Trigonal Pb2AlGaSn2H2 from first principles

This crystal was built from BaAlSnH (P3m1; itself a constructed crystal) by making a 2 + 2 superlattice of Al and Ga (0001) planes (on the ordered crystal's own axes), then replacing Ba by Pb.

We optimised the atoms and lattice with plane-wave r2SCAN in VASP, keeping the symmetry. For comparison we relaxed it with PBEsol (VASP) and the machine-learned potential MACE-MPA-0.

Computing times, on virtual CPUs of a shared Intel Xeon server
Method | k-points | One run
r2SCAN (VASP) | 9×9×2 | not given
r2SCAN (GPAW) | 9×9×2 | 3.9 min on 8 CPUs
PBEsol (VASP) | 9×9×2 | not given
HSE06 (VASP) | 5×5×1 | not given
MACE-MPA-0 | n/a | under 1 s on 1 CPU
One run is the wall time to compute the 16-atom cell from scratch, at fixed geometry with those k-points, plus any analysis of its bands, orbitals and charges, which differs between methods.

A machine-learned potential finds that this structure, once disturbed, distorts and gains at least 15 meV per atom. The density of states is a broadened average over interpolated bands, and can be 20% or more from the value at the Fermi level itself.

Formation energy (eV/atom): r2SCAN gives 0.184, PBEsol gives 0.153, MACE-MPA-0 gives 0.146
Volume per atom (Å³): r2SCAN gives 21.51, PBEsol gives 20.52, MACE-MPA-0 gives 21.79
Density of states within 0.4 eV of E_F (states/eV per atom): r2SCAN gives 0.20, PBEsol gives 0.22

It has no band gap in r2SCAN, and the states at the Fermi level are mainly Pb p and Sn p.

At 0 K, MACE-MPA-0 finds it unstable, with imaginary vibration at the zone centre (down to 38i cm⁻¹). In r2SCAN it is unstable against its elements.

The crystal is trigonal (P3m1). Its primitive cell in extended XYZ format, in Å:
16
Lattice="0 2.2249 -3.8537 0 2.2249 3.8537 20.073 0 0" pbc="T T T"
H 0.416 2.225 1.285
H 5.428 2.225 1.285
H 10.466 2.225 1.285
H 15.494 2.225 1.285
Ga 2.087 2.225 1.285
Ga 7.102 2.225 1.285
Al 12.149 2.225 1.285
Al 17.174 2.225 1.285
Sn 2.949 2.225 -1.285
Sn 7.973 2.225 -1.285
Sn 12.987 2.225 -1.285
Sn 18.001 2.225 -1.285
Pb 20.034 0 0
Pb 5.014 0 0
Pb 10.041 0 0
Pb 15.027 0 0